Relaxed structures from a DFT study of the aqueous equilibrium [Co(NH3)4(H2O)2]²⁺ + NH3 ⇌ [Co(NH3)5(H2O)]²⁺ + H2O

They can include metastable forms and fragments. Learned potentials proposed many of the starting structures.

A dissolved species (1 Co, 17 H, 5 N and 1 O atoms, charge +2, quartet), relaxed in B3LYP-D4 in a continuum of water:
24
pbc="F F F"
Co 0.039 -0.026 -0.025
N 0.498 -2.112 -0.41
H 1.414 -2.374 -0.036
H -0.181 -2.757 0.001
H 0.526 -2.323 -1.411
N -0.324 2.076 0.482
H -0.301 2.684 -0.34
H -1.237 2.217 0.921
H 0.371 2.448 1.134
N -0.922 -0.595 1.858
H -1.943 -0.576 1.794
H -0.669 -1.533 2.178
H -0.673 0.044 2.618
N 1.176 0.625 -1.758
H 2.161 0.778 -1.525
H 0.833 1.5 -2.163
H 1.164 -0.066 -2.512
N -1.829 -0.116 -1.128
H -2.563 -0.627 -0.631
H -1.711 -0.589 -2.028
H -2.21 0.81 -1.338
O 2.018 0.036 1.085
H 2.032 -0.451 1.924
H 2.33 0.926 1.31

A dissolved species (1 Co, 15 H and 5 N atoms, charge +2, quartet), relaxed in B3LYP-D4 in a continuum of water:
21
pbc="F F F"
Co 0.035 -0.07 0.101
N 0.568 -1.17 1.841
H 1.577 -1.163 2.011
H 0.291 -2.155 1.783
H 0.13 -0.796 2.688
N 0.808 1.782 0.787
H 1.386 2.252 0.084
H 0.051 2.433 1.015
H 1.382 1.698 1.63
N 1.199 -1.26 -1.203
H 0.918 -2.245 -1.149
H 2.187 -1.233 -0.936
H 1.156 -0.999 -2.191
N -0.53 1.104 -1.723
H -1.009 0.531 -2.422
H -1.16 1.881 -1.508
H 0.281 1.513 -2.193
N -2.035 -0.462 0.304
H -2.633 -0.053 -0.419
H -2.385 -0.116 1.203
H -2.218 -1.47 0.298

A dissolved species (1 Co, 17 H, 5 N and 1 O atoms, charge +2, quartet), relaxed in B3LYP-D4 in a continuum of water:
24
pbc="F F F"
Co 0.014 -0.027 -0.003
N -0.3 1.953 0.842
H -1.108 2.433 0.437
H 0.503 2.572 0.705
H -0.466 1.913 1.851
N 1.915 -0.214 1.062
H 2.731 -0.155 0.448
H 2.038 0.505 1.778
H 1.983 -1.115 1.543
N -1.849 -0.064 -1.133
H -1.734 -0.496 -2.053
H -2.207 0.88 -1.301
H -2.599 -0.576 -0.663
N -1.034 -0.925 1.694
H -1.121 -1.94 1.603
H -1.985 -0.562 1.793
H -0.565 -0.753 2.587
N 1.05 0.767 -1.742
H 0.523 1.529 -2.178
H 1.975 1.145 -1.526
H 1.186 0.061 -2.47
O 0.399 -2.126 -0.746
H -0.386 -2.602 -1.059
H 1.042 -2.203 -1.469

A dissolved species (1 Co, 17 H, 5 N and 1 O atoms, charge +2, quartet), relaxed in B3LYP-D4 in a continuum of water:
24
pbc="F F F"
Co -0.053 -0.019 -0.005
N 0.861 0.149 1.961
H 1.788 0.578 1.905
H 0.317 0.723 2.61
H 0.991 -0.759 2.416
N -0.873 -1.997 0.356
H -1.584 -2.238 -0.339
H -1.33 -2.059 1.269
H -0.177 -2.746 0.332
N 0.711 1.947 -0.59
H -0.03 2.629 -0.771
H 1.269 1.898 -1.445
H 1.316 2.36 0.123
N 1.784 -0.96 -0.743
H 2.579 -0.316 -0.769
H 2.066 -1.739 -0.143
H 1.692 -1.345 -1.687
N -1.924 0.896 0.614
H -2.65 0.805 -0.101
H -2.301 0.462 1.46
H -1.839 1.895 0.818
O -0.979 -0.181 -2.065
H -0.441 -0.652 -2.722
H -1.196 0.667 -2.484

A dissolved species (1 Co, 17 H, 5 N and 1 O atoms, charge +2, quartet), relaxed in B3LYP-D4 in a continuum of water:
24
pbc="F F F"
Co -0.035 0.007 0.037
N 0.126 -1.194 -1.79
H -0.582 -0.94 -2.483
H 1.033 -1.085 -2.25
H 0.009 -2.196 -1.614
N -2.185 0.133 -0.273
H -2.478 1.049 -0.625
H -2.532 -0.555 -0.947
H -2.706 -0.023 0.593
N -0.195 1.099 1.905
H -0.874 1.863 1.848
H -0.505 0.495 2.671
H 0.688 1.521 2.204
N 2.082 -0.382 0.43
H 2.327 -1.357 0.238
H 2.358 -0.203 1.399
H 2.696 0.187 -0.157
N 0.413 1.807 -1.093
H -0.278 2.543 -0.921
H 1.323 2.207 -0.854
H 0.419 1.651 -2.104
O -0.525 -1.847 1.244
H -0.763 -2.624 0.714
H 0.185 -2.154 1.829

A dissolved species (1 Co, 15 H and 5 N atoms, charge +2, quartet), relaxed in B3LYP-D4 in a continuum of water:
21
pbc="F F F"
Co 0.037 0.087 0.086
N 0.121 -1.54 1.438
H 1.085 -1.706 1.745
H -0.226 -2.43 1.074
H -0.415 -1.34 2.288
N -0.662 -1.418 -1.42
H 0.029 -2.154 -1.586
H -0.858 -0.998 -2.332
H -1.522 -1.891 -1.13
N -1.81 1.062 -0.24
H -1.665 2.031 -0.539
H -2.415 0.627 -0.941
H -2.355 1.112 0.626
N 0.728 1.502 1.515
H 0.784 2.449 1.129
H 0.121 1.56 2.338
H 1.665 1.277 1.863
N 1.619 0.407 -1.29
H 2.265 -0.388 -1.296
H 2.182 1.235 -1.076
H 1.291 0.516 -2.254

A dissolved species (1 Co, 17 H, 5 N and 1 O atoms, charge +2, quartet), relaxed in B3LYP-D4 in a continuum of water:
24
pbc="F F F"
Co 0.029 -0.041 0.022
N 0.783 1.528 -1.306
H 1.619 1.252 -1.827
H 0.09 1.814 -2.002
H 1.035 2.375 -0.79
N -1.47 -0.594 -1.455
H -2.018 0.217 -1.753
H -1.061 -0.994 -2.303
H -2.141 -1.282 -1.103
N 1.516 -1.42 -0.756
H 2.301 -1.535 -0.111
H 1.127 -2.356 -0.903
H 1.915 -1.132 -1.653
N -0.625 -1.525 1.47
H -1.545 -1.325 1.869
H 0.025 -1.595 2.257
H -0.686 -2.462 1.063
N -1.339 1.403 0.941
H -1.006 2.367 0.853
H -1.48 1.239 1.941
H -2.267 1.381 0.512
O 1.595 0.55 1.546
H 2.339 1.062 1.192
H 1.267 1.073 2.294

A dissolved species (1 Co, 15 H and 5 N atoms, charge +2, quartet), relaxed in B3LYP-D4 in a continuum of water:
21
pbc="F F F"
Co 0.113 0.043 -0.078
N 0.167 1.533 1.431
H 0.783 2.319 1.203
H 0.506 1.147 2.317
H -0.756 1.93 1.627
N -1.645 -0.737 1.078
H -2.414 -0.064 1.124
H -1.404 -0.966 2.045
H -2.034 -1.59 0.669
N 0.998 -1.843 0.289
H 1.888 -1.739 0.788
H 0.43 -2.493 0.837
H 1.222 -2.319 -0.59
N 1.78 0.792 -1.16
H 1.628 1.748 -1.492
H 2.633 0.814 -0.594
H 1.996 0.229 -1.987
N -1.278 0.26 -1.663
H -0.833 0.358 -2.58
H -1.849 1.1 -1.528
H -1.933 -0.522 -1.734

A dissolved species (1 Co, 15 H and 5 N atoms, charge +2, doublet), relaxed in B3LYP-D4 in a continuum of water:
21
pbc="F F F"
Co 0.06 -0.08 0.321
N -0.257 1.76 1.041
H -0.157 1.792 2.061
H -1.196 2.114 0.836
H 0.394 2.457 0.669
N 2.025 0.293 0.245
H 2.247 1.278 0.076
H 2.494 0.041 1.121
H 2.499 -0.234 -0.493
N -1.854 -0.542 0.688
H -2.209 -1.286 0.081
H -1.99 -0.869 1.65
H -2.491 0.251 0.565
N -0.307 0.474 -1.772
H -0.694 1.416 -1.868
H -0.97 -0.156 -2.23
H 0.545 0.455 -2.339
N 0.416 -2.004 -0.104
H -0.341 -2.434 -0.643
H 0.517 -2.57 0.746
H 1.27 -2.155 -0.648

A dissolved species (1 Co, 17 H, 5 N and 1 O atoms, charge +2, doublet), relaxed in B3LYP-D4 in a continuum of water:
24
pbc="F F F"
Co 0.019 -0.007 -0.013
N 1.799 0.661 -0.663
H 1.811 0.751 -1.683
H 2.578 0.043 -0.421
H 2.047 1.582 -0.291
N 0.692 -1.894 -0.185
H 0.095 -2.595 0.262
H 0.772 -2.171 -1.168
H 1.622 -2.014 0.224
N 0.654 0.149 2.144
H 0.966 1.092 2.39
H 1.431 -0.477 2.37
H -0.098 -0.082 2.798
N -1.807 -0.696 0.469
H -2.337 -0.971 -0.363
H -2.386 -0.012 0.963
H -1.771 -1.522 1.073
N -0.692 1.874 -0.018
H -1.124 2.118 -0.914
H 0.03 2.58 0.151
H -1.408 2.032 0.696
O -0.607 -0.205 -2.444
H -0.973 0.62 -2.801
H -1.314 -0.855 -2.577

A dissolved species (1 Co, 15 H and 5 N atoms, charge +2, doublet), relaxed in B3LYP-D4 in a continuum of water:
21
pbc="F F F"
Co 0.15 0.084 -0.287
N -0.821 -1.266 -1.4
H -1.827 -1.091 -1.477
H -0.463 -1.296 -2.361
H -0.728 -2.217 -1.033
N -1.205 1.465 -0.799
H -1.022 1.849 -1.732
H -1.235 2.266 -0.163
H -2.158 1.091 -0.828
N -0.851 -0.464 1.589
H -1.502 0.256 1.911
H -1.395 -1.327 1.509
H -0.187 -0.613 2.353
N 1.269 1.511 0.563
H 0.708 2.228 1.031
H 1.917 1.154 1.271
H 1.844 2.004 -0.127
N 1.651 -1.22 -0.039
H 2.144 -1.09 0.849
H 1.352 -2.199 -0.056
H 2.359 -1.126 -0.774

A dissolved species (1 Co, 15 H and 5 N atoms, charge +2, doublet), relaxed in B3LYP-D4 in a continuum of water:
21
pbc="F F F"
Co 0.028 -0.332 0.045
N 1.605 -0.522 -1.174
H 1.949 -1.488 -1.206
H 1.403 -0.261 -2.143
H 2.401 0.054 -0.887
N -1.529 -0.449 1.298
H -1.771 -1.42 1.518
H -2.377 -0.025 0.91
H -1.369 0.015 2.196
N -1.191 -0.765 -1.483
H -1.268 -1.776 -1.638
H -0.875 -0.365 -2.371
H -2.148 -0.426 -1.347
N 1.268 -0.205 1.612
H 2.177 0.205 1.381
H 0.886 0.365 2.372
H 1.465 -1.125 2.018
N -0.141 1.839 -0.236
H 0.186 2.14 -1.158
H -1.105 2.17 -0.152
H 0.404 2.369 0.448

A dissolved species (1 Co, 17 H, 5 N and 1 O atoms, charge +2, doublet), relaxed in B3LYP-D4 in a continuum of water:
24
pbc="F F F"
Co 0.003 0.034 -0.003
N -1.882 -0.379 -0.572
H -2.196 -1.302 -0.26
H -1.982 -0.373 -1.591
H -2.572 0.287 -0.214
N -0.483 1.974 0.19
H -1.417 2.114 0.585
H 0.158 2.5 0.789
H -0.48 2.448 -0.718
N 1.919 0.498 0.391
H 2.011 1.073 1.234
H 2.528 -0.311 0.534
H 2.337 1.038 -0.372
N 0.528 -1.874 -0.355
H 0.919 -1.991 -1.294
H -0.252 -2.533 -0.288
H 1.239 -2.214 0.297
N -0.461 -0.418 2.157
H -1.018 0.315 2.603
H 0.382 -0.523 2.726
H -0.99 -1.286 2.267
O 0.555 0.569 -2.403
H 1.314 0.042 -2.696
H -0.159 0.312 -3.007

A dissolved species (1 Co, 15 H and 5 N atoms, charge +2, doublet), relaxed in B3LYP-D4 in a continuum of water:
21
pbc="F F F"
Co 0.305 -0.052 0.129
N 1.27 0.817 -1.395
H 1.052 0.389 -2.299
H 2.288 0.753 -1.288
H 1.057 1.813 -1.496
N -0.372 -0.977 1.77
H -0.988 -0.39 2.339
H -0.904 -1.827 1.562
H 0.395 -1.266 2.386
N 0.366 1.673 1.142
H 0.29 2.497 0.54
H 1.243 1.78 1.662
H -0.386 1.758 1.832
N -1.687 0.31 -0.72
H -1.746 0.039 -1.705
H -2.421 -0.214 -0.235
H -1.962 1.294 -0.676
N 0.517 -1.833 -0.76
H -0.255 -2.472 -0.548
H 0.564 -1.779 -1.781
H 1.373 -2.312 -0.461

A dissolved species (1 Co, 17 H, 5 N and 1 O atoms, charge +2, doublet), relaxed in B3LYP-D4 in a continuum of water:
24
pbc="F F F"
Co 0.023 -0.017 -0.024
N -0.599 1.106 -1.572
H 0.19 1.525 -2.072
H -1.213 1.882 -1.309
H -1.118 0.557 -2.262
N 0.836 -1.307 -1.33
H 0.338 -1.347 -2.223
H 1.803 -1.05 -1.552
H 0.866 -2.268 -0.982
N 0.809 -1.048 1.516
H 1.621 -0.571 1.918
H 1.124 -1.991 1.275
H 0.139 -1.163 2.282
N -1.921 -1.158 0.06
H -1.955 -1.935 -0.605
H -2.103 -1.563 0.981
H -2.726 -0.564 -0.155
N -0.661 1.358 1.272
H -0.006 2.137 1.379
H -1.551 1.769 0.979
H -0.82 0.988 2.213
O 2.188 1.256 -0.164
H 2.693 1.2 0.663
H 2.041 2.207 -0.287

A dissolved species with 12 outer waters (1 Co, 41 H, 5 N and 13 O atoms, charge +2, quartet), relaxed in B3LYP-D4 in a continuum of water:
60
pbc="F F F"
Co 0.699 0.245 -0.105
N 1.423 1.652 1.388
H 1.825 1.183 2.206
H 2.15 2.266 1.012
H 0.684 2.263 1.742
N 0.895 -1.414 1.309
H 0.877 -2.317 0.832
H 0.132 -1.423 1.991
H 1.765 -1.376 1.844
N 0.496 1.802 -1.622
H -0.422 1.789 -2.072
H 1.194 1.693 -2.366
H 0.617 2.742 -1.241
N 2.756 -0.166 -0.752
H 3.443 0.113 -0.049
H 2.903 -1.165 -0.915
H 3.007 0.308 -1.624
N -1.397 0.461 0.465
H -2.036 0.112 -0.251
H -1.612 -0.038 1.332
H -1.648 1.44 0.623
O -0.052 -1.188 -1.657
H 0.568 -1.359 -2.404
H -0.846 -0.785 -2.096
O 1.12 2.418 4.849
H 1.525 3.211 4.468
H 1.686 1.667 4.539
O -1.57 -3.061 -0.34
H -0.919 -2.498 -0.823
H -1.389 -3.968 -0.628
O -2.286 -0.209 -2.845
H -2.514 0.721 -2.611
H -2.947 -0.787 -2.39
O -2.922 2.404 -2.191
H -2.406 3.062 -2.683
H -2.746 2.607 -1.258
O 1.369 -1.361 -4.009
H 0.544 -1.209 -4.541
H 1.779 -2.163 -4.367
O -0.981 -0.72 -5.196
H -1.544 -0.561 -4.398
H -1.445 -1.4 -5.707
O 2.504 0.229 3.947
H 1.948 -0.523 4.278
H 3.378 0.1 4.345
O -1.328 1.86 3.776
H -0.438 2.11 4.136
H -1.389 2.305 2.918
O 0.799 -1.707 4.83
H 1.024 -2.588 4.495
H -0.023 -1.45 4.341
O 2.711 1.012 -3.655
H 2.288 0.153 -3.89
H 3.062 1.363 -4.487
O -3.841 -1.993 -1.463
H -4.382 -1.606 -0.759
H -3.082 -2.428 -0.999
O -1.379 -0.829 3.417
H -1.393 0.153 3.567
H -2.231 -1.153 3.745
